Relaxed point defects in CdAl4As4Se (R3m)

Each is one defect in a periodic cell, named by the atoms that it adds and removes. Nearby atoms may have rearranged, and its site needn't be the most stable one. Unless it was free, the lattice is the bulk crystal's, which may come from another functional.

Cd in place of one Se atom (Al28As28Cd8Se6, charge +1, atomic moments summing to 0.4 μB), relaxed in r2SCAN:
70
Lattice="-8.1004 -7.0151 0 2.0251 -10.5227 0 0 -2.3384 16.7838" pbc="T T T"
Cd -3.707 -13.899 0.23
Cd -0.246 -6.844 0.261
As -6.086 -17.574 2.558
As -6.084 -10.574 2.552
As -2.035 -10.535 2.569
As -4.075 -7.041 2.555
As -2.022 -3.537 2.569
As -4.043 -14.049 2.725
As -0.03 -7.044 2.759
Al -0.006 -11.72 3.347
Al -6.083 -8.229 3.333
Al -6.076 -15.265 3.387
Al -4.058 -11.681 3.404
Al -2.078 -8.229 3.409
Al -4.013 -4.723 3.385
Al 0.009 -4.676 3.415
As -6.076 -15.222 5.848
As 0 -11.699 5.811
As -6.083 -8.211 5.809
As -4.04 -4.69 5.842
As -4.044 -11.695 5.863
As -2.057 -8.197 5.865
As -0.009 -4.69 5.861
Al -4.036 -16.397 6.607
Al -6.069 -12.875 6.626
Al -2.004 -12.871 6.62
Al -0.013 -9.37 6.617
Al -2.025 -5.86 6.645
Al -0.001 -2.356 6.609
Al -4.066 -9.367 6.655
As -4.039 -16.378 9.071
As -6.072 -12.868 9.097
As -2 -12.862 9.085
As -4.058 -9.357 9.12
As -0.016 -9.362 9.083
As -2.034 -5.847 9.108
As 0.005 -2.368 9.066
Al -6.07 -17.567 9.781
Al -4.024 -14.033 9.838
Al -6.071 -10.533 9.896
Al -2.028 -10.536 9.892
Al -4.046 -7.021 9.895
Al -0.002 -7.024 9.861
Al -2.006 -3.513 9.899
As -6.073 -17.593 12.229
As -4.007 -14.014 12.304
As -0.023 -7.012 12.337
As -6.077 -10.524 12.378
As -2.039 -10.538 12.377
As -4.04 -7.008 12.374
As -1.999 -3.507 12.389
Al -6.046 -15.22 12.853
Al -2.006 -15.193 13.128
Al 0.012 -11.678 13.114
Al -6.07 -8.173 13.103
Al -2.017 -8.207 13.138
Al -4.062 -11.708 13.167
Al 0.023 -4.696 13.175
Cd -6.063 -16.038 15.357
Se -1.956 -15.005 15.542
Se 0.139 -11.471 15.54
Se -6.194 -7.974 15.528
Se -4.226 -11.821 15.576
Se -2.142 -8.201 15.555
Se 0.154 -4.82 15.577
Cd -4.232 -9.429 16.75
Cd -6.089 -13.514 16.767
Cd -1.998 -12.608 16.774
Cd -1.997 -5.811 16.762
Cd 0.015 -2.451 16.762

Cd in place of one Se atom (Al28As28Cd8Se6, charge -1, atomic moments summing to 0.5 μB), relaxed in r2SCAN:
70
Lattice="-8.1004 -7.0151 0 2.0251 -10.5227 0 0 -2.3384 16.7838" pbc="T T T"
Cd -6.201 -11.263 0.109
Cd -3.946 -13.616 0.158
Cd -0.087 -6.354 0.315
As -6.067 -17.564 2.525
As -2.03 -10.552 2.548
As -4.064 -7.058 2.539
As -6.067 -10.563 2.641
As -1.994 -3.557 2.554
As -4.014 -14.063 2.699
As -0.046 -7.078 2.77
Al 0.016 -11.724 3.303
Al -6.074 -8.22 3.344
Al -6.063 -15.249 3.367
Al -4.041 -11.714 3.413
Al -2.074 -8.25 3.403
Al -4.004 -4.73 3.354
Al 0.025 -4.719 3.435
As -6.07 -15.239 5.842
As 0.013 -11.713 5.781
As -6.081 -8.213 5.822
As -4.027 -4.709 5.823
As -4.03 -11.711 5.878
As -2.064 -8.223 5.868
As -0.008 -4.717 5.878
Al -4.026 -16.401 6.611
Al -6.06 -12.897 6.632
Al -1.985 -12.89 6.608
Al -0.01 -9.387 6.611
Al -2.029 -5.883 6.65
Al 0.002 -2.382 6.595
Al -4.068 -9.384 6.672
As 0.01 -2.412 9.037
As -4.04 -16.397 9.065
As -6.071 -12.896 9.1
As -1.989 -12.88 9.069
As -4.061 -9.38 9.134
As -0.016 -9.386 9.076
As -2.044 -5.867 9.105
Al -6.069 -17.62 9.762
Al -4.009 -14.052 9.845
Al -6.071 -10.562 9.918
Al -2.024 -10.561 9.916
Al -4.054 -7.037 9.915
Al -0.015 -7.042 9.877
Al -2.002 -3.53 9.91
As -6.061 -17.633 12.163
As -4.009 -14.042 12.281
As -0.023 -7.029 12.323
As -2.042 -10.559 12.394
As -6.073 -10.536 12.39
As -4.048 -7.01 12.378
As -1.995 -3.506 12.39
Al -6.041 -15.286 12.892
Al 0.043 -11.665 13.148
Al -6.082 -8.177 13.146
Al -2.003 -15.189 13.154
Al -4.069 -11.752 13.189
Al -2.025 -8.21 13.157
Al 0.02 -4.713 13.188
Cd -6.138 -15.882 15.296
Se -2.228 -8.261 15.549
Se -6.13 -7.946 15.55
Se -1.88 -14.99 15.55
Se -4.263 -11.924 15.594
Se 0.136 -11.304 15.553
Se 0.14 -4.741 15.582
Cd 2.011 -12.857 16.688
Cd -1.943 -12.558 16.731
Cd -4.297 -9.509 16.717
Cd -1.981 -5.868 16.72

Cd in place of one As atom (Al28As27Cd8Se7, charge +1), relaxed in r2SCAN:
70
Lattice="-8.1004 -7.0151 0 2.0251 -10.5227 0 0 -2.3384 16.7838" pbc="T T T"
Cd -7.312 -7.435 0.303
As -6.14 -10.608 2.479
As -2.227 -10.491 2.533
As -3.954 -6.91 2.483
As -0.133 -6.914 2.525
As -4.157 -14.122 2.568
As -2.082 -3.344 2.579
Cd 1.825 -10.418 2.796
Al -5.903 -8.247 3.035
Al -4.179 -11.757 3.364
Al -2.067 -8.163 3.38
Al -4.089 -4.621 3.377
Al -0.107 -4.579 3.359
Al -6.281 -14.854 3.559
Al -0.401 -11.638 3.568
As -6.2 -8.112 5.604
As -4.135 -11.662 5.825
As -2.097 -8.132 5.83
As -4.113 -4.63 5.834
As -0.068 -4.633 5.815
As -6.171 -15.129 5.948
As -0.127 -11.648 5.961
Al -4.104 -16.349 6.589
Al -4.141 -9.3 6.555
Al -2.08 -5.797 6.636
Al -0.054 -2.296 6.582
Al -6.147 -12.781 6.688
Al -2.137 -12.843 6.703
Al -0.105 -9.301 6.703
As -4.081 -9.331 9.048
As -4.078 -16.373 9.065
As -2.065 -12.852 9.145
As -6.099 -12.831 9.129
As -0.038 -9.337 9.144
As -2.042 -5.818 9.092
As -0.006 -2.32 9.056
Al -6.092 -17.542 9.888
Al -4.074 -14.042 9.901
Al -6.078 -10.495 9.896
Al -2.048 -10.516 9.931
Al -4.057 -7.004 9.87
Al -0.016 -6.995 9.903
Al -2.025 -3.485 9.892
As -4.014 -7.033 12.337
As -6.048 -17.57 12.356
As -4.022 -14.056 12.364
As -1.973 -10.55 12.422
As -6.033 -10.533 12.359
As 0.031 -7.023 12.355
As -1.99 -3.52 12.368
Al -6.038 -15.235 13.109
Al -1.984 -15.231 13.134
Al -6.026 -8.204 13.118
Al -1.98 -8.197 13.138
Al 0.05 -4.69 13.127
Al -4.006 -11.718 13.151
Al 0.08 -11.74 13.251
Se -6.023 -15.322 15.5
Se -1.992 -15.241 15.543
Se -5.919 -8.209 15.512
Se -1.835 -8.18 15.535
Se 0.087 -4.75 15.525
Se -3.945 -11.748 15.556
Se 0.355 -11.925 15.675
Cd -5.981 -13.014 16.675
Cd -1.841 -12.882 16.73
Cd 0.096 -9.556 16.729
Cd -3.845 -9.361 16.678
Cd -4.008 -16.426 16.763
Cd -1.969 -5.836 16.769

Cd in place of one As atom (Al28As27Cd8Se7, charge +3), relaxed in r2SCAN:
70
Lattice="-8.1004 -7.0151 0 2.0251 -10.5227 0 0 -2.3384 16.7838" pbc="T T T"
As -4.006 -14.036 2.55
As -6.111 -10.583 2.557
As -2.083 -10.498 2.567
As -3.987 -6.984 2.558
As -0.026 -6.981 2.567
As -2.034 -3.55 2.565
Al -4.078 -11.709 3.388
Al -1.995 -8.181 3.421
Al -4.049 -4.691 3.423
Al -0.024 -4.66 3.43
Al -6.069 -14.786 3.49
Al -0.374 -11.897 3.493
Al -5.688 -8.404 3.485
Cd -6.07 -17.541 3.85
As -4.06 -11.694 5.843
As -6.08 -15.193 5.903
As -0.001 -11.683 5.9
As -6.095 -8.177 5.889
As -2.041 -8.169 5.863
As -4.041 -4.669 5.861
As -0.012 -4.687 5.866
Al -4.008 -16.34 6.705
Al -2.068 -12.882 6.695
Al -6.075 -12.809 6.705
Al -4.009 -9.383 6.689
Al -0.041 -9.324 6.707
Al -2.026 -5.843 6.688
Al -0.004 -2.389 6.71
As -4.054 -16.366 9.137
As -6.077 -12.86 9.139
As -2.025 -12.854 9.132
As -0.004 -9.354 9.136
As -4.067 -9.346 9.126
As -2.024 -5.838 9.125
As -0.003 -2.334 9.143
Al -6.072 -17.538 9.923
Al -4.045 -14.029 9.918
Al -6.077 -10.525 9.928
Al -2.032 -10.517 9.905
Al -4.038 -7.007 9.904
Al -0.004 -7.018 9.907
Al -2.021 -3.509 9.925
As -6.074 -17.544 12.388
As -4.049 -14.029 12.373
As -6.084 -10.521 12.392
As -2.052 -10.511 12.359
As -4.029 -7.001 12.357
As 0.001 -7.04 12.359
As -2.02 -3.499 12.391
Al -6.063 -15.205 13.122
Al -2.019 -15.195 13.124
Al -4.052 -11.699 13.129
Al -0.027 -11.672 13.109
Al -6.037 -8.169 13.105
Al -2.021 -8.187 13.139
Al 0.002 -4.718 13.106
Se -6.073 -15.177 15.53
Se -2.038 -15.212 15.534
Se -4.023 -11.711 15.539
Se -0.112 -11.6 15.539
Se -2.023 -8.191 15.547
Se -5.936 -8.121 15.531
Se -0.015 -4.833 15.534
Cd 0.008 -2.347 15.956
Cd -4.089 -16.319 16.755
Cd -6.005 -12.855 16.762
Cd -2.032 -12.928 16.769
Cd -3.988 -9.424 16.764
Cd 0.032 -9.267 16.772
Cd -2.108 -5.878 16.768

Cd in place of one As atom (Al28As27Cd8Se7, charge -1), loosely relaxed in r2SCAN:
70
Lattice="-8.1004 -7.0151 0 2.0251 -10.5227 0 0 -2.3384 16.7838" pbc="T T T"
Cd -4.111 -14.145 0.034
Cd -6.088 -10.493 0.047
Cd 0.026 -7.056 0.034
Cd -2.031 -3.501 0.05
Cd -5.955 -17.631 2.415
As -4.126 -14.15 2.622
As -2.226 -10.489 2.558
As -6.078 -10.45 2.62
As 0.075 -6.984 2.622
As -3.851 -6.906 2.558
As -1.999 -3.323 2.623
Al -0.138 -11.408 3.329
Al -1.951 -8.157 3.35
Al -4.161 -11.766 3.366
Al -5.85 -8.039 3.369
Al -4.005 -4.596 3.368
Al -0.005 -4.597 3.361
Al -6.147 -15.316 3.572
As -4.049 -11.694 5.842
As -0.01 -11.658 5.816
As -2 -8.177 5.833
As -4.033 -4.655 5.846
As 0.011 -4.648 5.838
As -6.008 -8.17 5.85
As -6.067 -15.181 5.99
Al -2.008 -12.847 6.634
Al -4.014 -9.353 6.635
Al -2.003 -5.835 6.616
Al 0.025 -2.296 6.584
Al -4.006 -16.373 6.658
Al -6.066 -12.827 6.666
Al 0.001 -9.362 6.673
As -4.023 -16.366 9.124
As -6.068 -12.85 9.124
As -2.029 -12.857 9.102
As -4.029 -9.35 9.098
As -0.005 -9.376 9.12
As -2.008 -5.845 9.083
As 0.004 -2.325 9.067
Al -6.054 -17.538 9.894
Al -4.037 -14.032 9.917
Al -6.061 -10.507 9.881
Al -2.027 -10.529 9.914
Al -4.016 -7.018 9.905
Al 0.012 -7.041 9.871
Al -2.017 -3.507 9.874
As -6.074 -10.523 12.335
As 0.005 -7.065 12.316
As -2.032 -3.516 12.339
As -6.07 -17.546 12.355
As -4.048 -14.038 12.385
As -2.049 -10.522 12.364
As -4.028 -7.019 12.368
Al 0.006 -4.726 13.043
Al -0.013 -11.694 13.108
Al -6.055 -8.19 13.141
Al -6.067 -15.218 13.165
Al -2.014 -15.213 13.172
Al -4.061 -11.699 13.161
Al -2.009 -8.194 13.178
Se -0.017 -4.896 15.382
Se -0.049 -11.679 15.47
Se -6.162 -8.254 15.505
Se -2.07 -15.253 15.572
Se -6.068 -15.198 15.562
Se -4.066 -11.692 15.551
Se -2.028 -8.204 15.576
Cd -0.155 -2.604 16.624
Cd -2.011 -12.884 16.769
Cd -4.118 -9.338 16.777

Cd in place of one As atom (Al28As27Cd8Se7, charge -3), relaxed in r2SCAN:
70
Lattice="-8.1004 -7.0151 0 2.0251 -10.5227 0 0 -2.3384 16.7838" pbc="T T T"
Cd -6.066 -10.531 0.024
Cd 0.01 -7.012 0.029
Cd -1.985 -3.545 0.023
Cd -4.03 -13.98 0.051
Cd -4.105 -7.05 0.064
As -6.08 -17.557 2.577
As -4.068 -14.017 2.624
As -6.081 -10.53 2.605
As -2.014 -10.504 2.576
As -4.071 -7.022 2.639
As -0.005 -7.01 2.608
As -2.051 -3.508 2.595
Al -6.081 -15.23 3.4
Al -4.022 -11.672 3.406
Al -0.001 -11.695 3.395
Al -6.085 -8.203 3.419
Al -2.021 -8.182 3.409
Al -4.067 -4.676 3.409
Al -0.023 -4.666 3.402
As -6.09 -15.199 5.829
As -4.05 -11.681 5.833
As -0.015 -4.665 5.828
As -0.012 -11.689 5.856
As -6.082 -8.187 5.872
As -2.032 -8.168 5.863
As -4.07 -4.678 5.862
Al -4.077 -16.363 6.684
Al -6.082 -12.854 6.75
Al -2.041 -12.859 6.677
Al -4.041 -9.367 6.687
Al 0.003 -9.345 6.676
Al -2.017 -5.825 6.682
Al -0.003 -2.348 6.683
As -4.037 -16.415 9.138
As -1.977 -12.94 9.132
As -0.101 -9.374 9.129
As -4.01 -9.314 9.144
As -2.069 -5.823 9.136
As 0.027 -2.245 9.137
Cd -6.067 -12.858 9.216
Al -6.121 -17.469 9.866
Al -4.044 -14.058 9.901
Al -2.059 -10.61 9.874
Al -6.051 -10.506 9.88
Al -4.039 -7.014 9.9
Al -0.01 -7.019 9.875
Al -1.942 -3.495 9.868
As -6.078 -17.509 12.363
As -3.993 -14.07 12.422
As -6.07 -10.458 12.408
As -2.044 -10.54 12.37
As -4.049 -7.012 12.4
As -0.059 -7.047 12.407
As -2.003 -3.511 12.369
Al -6.077 -15.169 13.124
Al -4.07 -11.717 13.117
Al 0.01 -11.689 13.114
Al 0.038 -4.694 13.103
Al -1.989 -15.205 13.2
Al -6.078 -8.163 13.193
Al -2.036 -8.208 13.194
Se 0.034 -11.671 15.527
Se 0.011 -4.703 15.535
Se -6.073 -15.2 15.559
Se -1.97 -15.189 15.615
Se -4.052 -11.696 15.554
Se -2.072 -8.24 15.615
Se -6.085 -8.133 15.613
Cd -1.991 -12.813 16.781
Cd 0 -2.38 16.779

Cd in place of one As atom (Al28As27Cd8Se7, charge -2, atomic moments summing to 0.4 μB), relaxed in r2SCAN:
70
Lattice="-8.1004 -7.0151 0 2.0251 -10.5227 0 0 -2.3384 16.7838" pbc="T T T"
Cd -4.049 -13.948 0.042
Cd -6.061 -10.532 0.037
Cd -1.995 -10.503 0.034
Cd -4.072 -7.032 0.039
Cd 0.006 -7.003 0.016
Cd -2.01 -3.54 0.033
As -6.083 -17.578 2.564
As -4.072 -14.028 2.614
As -6.085 -10.542 2.617
As -2.026 -10.531 2.614
As -4.066 -7.031 2.618
As -0.015 -7.027 2.6
As -2.047 -3.526 2.605
Al -6.085 -15.249 3.354
Al -4.044 -11.699 3.429
Al 0.004 -11.713 3.397
Al -6.082 -8.209 3.405
Al -2.031 -8.199 3.411
Al -4.071 -4.69 3.393
Al -0.018 -4.689 3.408
As -6.099 -15.29 5.784
As -4.087 -4.694 5.849
As -4.087 -11.736 5.875
As -0.005 -11.728 5.858
As -6.083 -8.217 5.867
As -2.051 -8.209 5.873
As -0.017 -4.704 5.85
Al -4.072 -16.4 6.672
Al -6.122 -13.006 6.692
Al -2.036 -12.88 6.665
Al -4.067 -9.406 6.699
Al -0.011 -9.389 6.662
Al -2.046 -5.85 6.656
Al 0.008 -2.377 6.696
As -4.047 -16.365 9.131
As -1.914 -12.872 9.117
As -0.064 -9.322 9.119
As -2.129 -5.798 9.11
Cd -6.034 -12.816 9.19
As -4.045 -9.333 9.161
As 0.049 -2.249 9.157
Al -0.076 -6.936 9.793
Al -6.107 -17.456 9.88
Al -3.951 -13.989 9.866
Al -2.035 -10.546 9.887
Al -4.08 -7.015 9.909
Al -1.931 -3.478 9.889
Al -6.066 -10.486 10.034
As -0.023 -7.002 12.335
As -6.071 -17.501 12.372
As -3.996 -14.03 12.387
As -2.021 -10.518 12.375
As -4.044 -6.994 12.399
As -1.995 -3.496 12.377
As -6.061 -10.436 12.503
Al -6.067 -15.152 13.104
Al 0.019 -11.678 13.14
Al 0.032 -4.681 13.144
Al -1.993 -15.182 13.18
Al -4.04 -11.694 13.154
Al -2.007 -8.177 13.157
Al -6.069 -8.124 13.228
Se -6.084 -15.181 15.532
Se 0.017 -11.678 15.55
Se -1.983 -15.186 15.592
Se -4.036 -11.7 15.578
Se -2.049 -8.211 15.571
Se -6.079 -8.115 15.634
Se 0.004 -4.713 15.56
Cd 0.001 -2.377 16.769

Cd in place of one Al atom (Al27As28Cd8Se7, charge -1), relaxed in r2SCAN:
70
Lattice="-8.1004 -7.0151 0 2.0251 -10.5227 0 0 -2.3384 16.7838" pbc="T T T"
Cd -4.06 -14.037 0.007
Cd -2.058 -10.554 0.024
Cd -6.078 -10.485 0.024
Cd 2.022 -10.511 0.009
Cd -4.017 -7.026 0.011
As -6.079 -17.537 2.589
As -4.055 -14.03 2.587
As -6.079 -10.516 2.598
As -2.037 -10.528 2.598
As -4.056 -7.011 2.584
As -0.006 -7.025 2.574
As -2.019 -3.503 2.569
Al -6.073 -15.203 3.374
Al -4.052 -11.698 3.378
Al 0.004 -11.695 3.372
Al -6.074 -8.182 3.381
Al -2.032 -8.185 3.36
Al -4.036 -4.67 3.353
Al 0.004 -4.693 3.355
As -6.076 -15.205 5.837
As -4.055 -11.692 5.842
As 0.004 -11.682 5.835
As -6.089 -8.176 5.842
As -2.048 -8.179 5.814
As -4.035 -4.658 5.808
As -0.001 -4.696 5.812
Al -4.017 -16.352 6.635
Al -6.072 -12.873 6.639
Al -2.012 -12.854 6.637
Al -4.06 -9.352 6.637
Al -0.021 -9.336 6.634
Al -2.023 -5.848 6.632
Al -0.001 -2.37 6.635
As -3.927 -16.297 9.056
As -6.054 -12.894 9.104
As -2.006 -12.82 9.102
As -4.097 -9.36 9.1
As -0.118 -9.274 9.055
As -2.027 -5.849 9.098
As -0.01 -2.474 9.058
Cd -6.073 -17.537 9.895
Al -3.999 -14.03 9.878
Al -6.096 -10.563 9.877
Al -2.044 -10.484 9.877
Al -4.035 -7.017 9.875
Al -0.002 -7.007 9.878
Al -2.028 -3.523 9.875
As -4.05 -14.032 12.362
As -6.078 -10.519 12.361
As -2.022 -10.521 12.362
As -4.057 -7.023 12.361
As 0.006 -7.016 12.363
As -2.029 -3.503 12.36
As -6.078 -17.538 12.524
Al -2.019 -15.206 13.135
Al -4.044 -11.694 13.133
Al -2.02 -8.185 13.136
Al 0.004 -4.679 13.136
Al -6.067 -15.209 13.177
Al 0.009 -11.693 13.176
Al -6.079 -8.185 13.177
Se -2.034 -15.214 15.541
Se -4.049 -11.691 15.54
Se -2.011 -8.18 15.541
Se -0.001 -4.661 15.542
Se -6.073 -15.157 15.585
Se -0.04 -11.718 15.584
Se -6.048 -8.202 15.584
Cd 0.012 -9.366 16.777
Cd -2.02 -5.841 16.775

Al in place of one Se atom (Al29As28Cd7Se6, charge +1), loosely relaxed in r2SCAN:
70
Lattice="-8.1004 -7.0151 0 2.0251 -10.5227 0 0 -2.3384 16.7838" pbc="T T T"
Cd -6.098 -10.85 0.01
Cd -2.006 -10.291 0.007
Cd -8.029 -7.116 -0.001
Cd -4.012 -6.975 0.009
Cd -4.402 -13.412 0.255
Cd 0.424 -6.442 0.261
As -6.088 -17.52 2.574
As -6.086 -10.542 2.615
As -2.035 -10.505 2.582
As -4.088 -6.998 2.577
As -2.016 -3.505 2.563
As -4.043 -14.014 2.715
As -0.029 -7.018 2.709
Al -0.001 -11.694 3.346
Al -6.076 -15.198 3.424
Al -4.049 -11.675 3.441
Al -6.097 -8.187 3.355
Al -2.071 -8.186 3.38
Al -4.012 -4.67 3.373
Al -0.009 -4.683 3.424
As -0.006 -11.701 5.81
As -6.087 -8.207 5.824
As -2.055 -8.19 5.843
As -4.041 -4.682 5.836
As -6.078 -15.226 5.875
As -4.044 -11.687 5.892
As -0.01 -4.703 5.861
Al -4.026 -16.392 6.611
Al -6.07 -12.881 6.639
Al -2.006 -12.875 6.638
Al -0.023 -9.371 6.61
Al -2.031 -5.863 6.646
Al -0.009 -2.376 6.592
Al -4.06 -9.358 6.659
As -0.01 -2.432 9.036
As -4.028 -16.412 9.071
As -6.075 -12.905 9.107
As -2.012 -12.898 9.107
As -4.06 -9.378 9.126
As -0.021 -9.393 9.07
As -2.028 -5.89 9.115
Al -6.07 -17.63 9.691
Al -4.038 -14.075 9.865
Al -6.076 -10.568 9.878
Al -2.029 -10.563 9.892
Al -4.037 -7.051 9.92
Al 0.005 -7.066 9.885
Al -2.021 -3.56 9.905
As -6.073 -17.666 12.105
As -4.051 -14.073 12.337
As -6.082 -10.573 12.362
As -2.038 -10.563 12.377
As 0.004 -7.078 12.363
As -4.024 -7.037 12.409
As -2.02 -3.578 12.403
Al -6.054 -15.348 12.966
Al 0.027 -11.734 13.042
Al -6.076 -8.219 13.044
Al -4.059 -11.746 13.141
Al -2.048 -15.218 13.188
Al -1.997 -8.234 13.194
Al 0.023 -4.749 13.16
Al -6.03 -16.757 15.026
Se 0.219 -11.404 15.482
Se -6.204 -7.876 15.486
Se -2.164 -15.042 15.612
Se -4.185 -11.692 15.569
Se -1.89 -8.238 15.617
Se 0.033 -4.795 15.576
Cd -2.171 -5.831 16.76

Al in place of one Se atom (Al29As28Cd7Se6, charge +3), relaxed in r2SCAN:
70
Lattice="-8.1004 -7.0151 0 2.0251 -10.5227 0 0 -2.3384 16.7838" pbc="T T T"
Cd -2.134 -3.483 0.041
Cd -4.08 -13.766 0.067
Cd -6.066 -10.415 0.144
Cd -2.101 -10.416 0.101
Cd -3.974 -7.051 0.088
Cd -0.018 -6.799 0.103
Cd 0.032 -0.233 0.083
As -6.079 -17.541 2.62
As -4.068 -14.005 2.613
As -2.015 -10.501 2.638
As -4.076 -7.003 2.627
As 0.004 -6.998 2.636
As -2.033 -3.498 2.598
As -6.078 -10.541 2.673
Al -6.07 -15.205 3.38
Al -4.029 -11.682 3.423
Al 0.007 -11.699 3.4
Al -6.083 -8.182 3.412
Al -2.04 -8.169 3.396
Al -4.04 -4.663 3.377
Al -0.024 -4.667 3.417
As -6.076 -15.198 5.835
As -2.025 -8.166 5.849
As -4.059 -4.663 5.839
As -4.048 -11.686 5.869
As -0.005 -11.684 5.855
As -6.081 -8.182 5.863
As -0.009 -4.668 5.865
Al -4.045 -16.365 6.619
Al -6.074 -12.864 6.619
Al -2.018 -12.861 6.639
Al -4.042 -9.347 6.628
Al 0.003 -9.348 6.618
Al -2.028 -5.838 6.633
Al -0.003 -2.332 6.635
As -4.03 -16.362 9.096
As -6.075 -12.865 9.09
As -2.022 -12.87 9.108
As -4.043 -9.354 9.096
As -0.013 -9.351 9.097
As -2.023 -5.847 9.105
As 0.001 -2.347 9.115
Al -6.064 -17.528 9.748
Al -4.052 -14.031 9.863
Al -6.056 -10.533 9.854
Al -2.026 -10.539 9.865
Al -4.031 -7.027 9.869
Al 0.015 -7.021 9.861
Al -2.023 -3.52 9.875
As -6.068 -17.605 12.343
As -6.073 -10.572 12.335
As -2.038 -10.54 12.349
As -4.03 -14.045 12.363
As -4.027 -7.023 12.355
As -0.018 -7.04 12.368
As -2.014 -3.561 12.359
Al -6.065 -15.185 13.007
Al -2.015 -15.222 13.135
Al -0.051 -11.763 13.06
Al -4.047 -11.712 13.114
Al -5.996 -8.26 13.056
Al -2.024 -8.222 13.134
Al 0.023 -4.707 13.132
Al -6.048 -17.116 14.942
Se -2.061 -15.056 15.545
Se -4.108 -11.684 15.534
Se 0.148 -11.591 15.508
Se -2.037 -8.171 15.545
Se -6.174 -8.091 15.498
Se 0.007 -4.834 15.538

Al in place of one Se atom (Al29As28Cd7Se6, charge -1), relaxed in r2SCAN:
70
Lattice="-8.1004 -7.0151 0 2.0251 -10.5227 0 0 -2.3384 16.7838" pbc="T T T"
Cd -4.117 -13.742 0.023
Cd -6.282 -11.241 0.053
Cd -0.195 -6.226 0.28
As -6.041 -17.556 2.529
As -1.985 -10.531 2.549
As -1.969 -3.554 2.55
As -3.97 -14.055 2.615
As -6.043 -10.575 2.596
As -4.035 -7.064 2.565
As -0.013 -7.059 2.715
Al -6.014 -15.22 3.335
Al 0.045 -11.722 3.31
Al -6.053 -8.231 3.337
Al -3.991 -4.714 3.344
Al -4.006 -11.726 3.367
Al -2.029 -8.232 3.41
Al 0.051 -4.714 3.428
As -6.062 -15.231 5.818
As -4.024 -11.708 5.846
As 0.018 -11.716 5.795
As -6.072 -8.217 5.817
As -4.019 -4.707 5.816
As -2.041 -8.214 5.875
As 0.007 -4.706 5.875
Al -4.021 -16.397 6.594
Al -6.047 -12.895 6.626
Al -1.991 -12.891 6.616
Al 0.008 -9.384 6.614
Al -2.017 -5.871 6.648
Al 0.013 -2.374 6.612
Al -4.052 -9.384 6.659
As -4.043 -16.393 9.053
As -6.073 -12.894 9.097
As -2.014 -12.886 9.088
As -4.056 -9.376 9.127
As -0.012 -9.385 9.084
As -2.038 -5.856 9.104
As 0.007 -2.393 9.062
Al -6.06 -17.597 9.797
Al -4.035 -14.066 9.882
Al -6.07 -10.562 9.913
Al -2.026 -10.561 9.919
Al -4.054 -7.028 9.903
Al -0.017 -7.038 9.88
Al -2.012 -3.519 9.92
As -6.042 -17.607 12.208
As -4.069 -14.079 12.335
As -0.052 -7.023 12.327
As -6.077 -10.556 12.381
As -2.049 -10.562 12.402
As -4.06 -6.998 12.363
As -2.02 -3.488 12.403
Al -6.132 -15.283 13.04
Al 0.059 -11.64 13.139
Al -6.063 -8.208 13.146
Al -2.023 -15.185 13.185
Al -4.075 -11.773 13.189
Al -2.054 -8.206 13.154
Al -0.003 -4.703 13.183
Al -6.251 -15.913 15.423
Se 0.267 -11.168 15.547
Se -2.323 -8.27 15.537
Se -6.007 -8.093 15.535
Se -1.923 -14.99 15.582
Se -4.234 -12.02 15.592
Se 0.082 -4.706 15.574
Cd -1.863 -12.55 16.734
Cd -8.053 -9.322 16.696
Cd -2.04 -5.868 16.712
Cd -4.274 -9.657 16.765

Al in place of one Se atom (Al29As28Cd7Se6, charge -3), loosely relaxed in r2SCAN:
70
Lattice="-8.1004 -7.0151 0 2.0251 -10.5227 0 0 -2.3384 16.7838" pbc="T T T"
Cd 0.115 -6.541 0.248
Cd -4.042 -13.388 0.265
As -6.093 -17.517 2.478
As -2.062 -10.536 2.515
As -4.085 -7.018 2.533
As -6.086 -10.508 2.6
As -1.999 -3.513 2.556
As -4.011 -14.027 2.772
As -0.067 -7.015 2.777
Al -0.003 -11.681 3.285
Al -6.104 -8.19 3.328
Al -6.085 -15.209 3.35
Al -4.071 -11.668 3.418
Al -2.083 -8.22 3.362
Al -4.006 -4.697 3.366
Al 0.022 -4.66 3.423
As -6.078 -15.228 5.838
As -0.001 -11.704 5.781
As -6.092 -8.174 5.819
As -2.069 -8.229 5.841
As -4.023 -4.717 5.843
As -4.048 -11.697 5.883
As 0 -4.691 5.882
Al -4.039 -16.38 6.644
Al -6.067 -12.895 6.645
Al -2.004 -12.889 6.606
Al -0.009 -9.379 6.613
Al -2.01 -5.893 6.641
Al 0.001 -2.352 6.611
Al -4.084 -9.368 6.657
As -4.05 -16.396 9.103
As -6.073 -12.911 9.107
As -2.005 -12.887 9.066
As -4.067 -9.378 9.108
As -0.014 -9.388 9.076
As -2.026 -5.891 9.091
As -0.005 -2.388 9.054
Al -6.079 -17.602 9.857
Al -4.017 -14.058 9.908
Al -6.08 -10.569 9.889
Al -2.028 -10.556 9.895
Al -0.004 -7.057 9.923
Al -4.046 -7.044 9.917
Al -2.015 -3.554 9.886
As -6.084 -17.616 12.263
As -4.027 -14.061 12.344
As -6.081 -10.575 12.328
As -2.031 -10.559 12.339
As -2.023 -3.561 12.33
As -4.058 -7.054 12.357
As -0.005 -7.047 12.364
Al -6.058 -15.271 13.144
Al -0.002 -11.752 13.133
Al -6.088 -8.244 13.139
Al -2.007 -15.242 13.18
Al -4.047 -11.73 13.167
Al -2.025 -8.226 13.167
Al 0.007 -4.711 13.187
Al -6.011 -15.847 15.523
Se -1.816 -15.31 15.549
Se -4.208 -11.786 15.532
Se -0.147 -11.571 15.476
Se -2.122 -8.293 15.541
Se -6.074 -7.982 15.479
Se 0.191 -4.584 15.548
Cd -2.081 -12.909 16.648
Cd 1.96 -12.652 16.616
Cd -4.235 -9.41 16.691
Cd -1.725 -5.954 16.724
Cd -6.115 -13.516 16.753
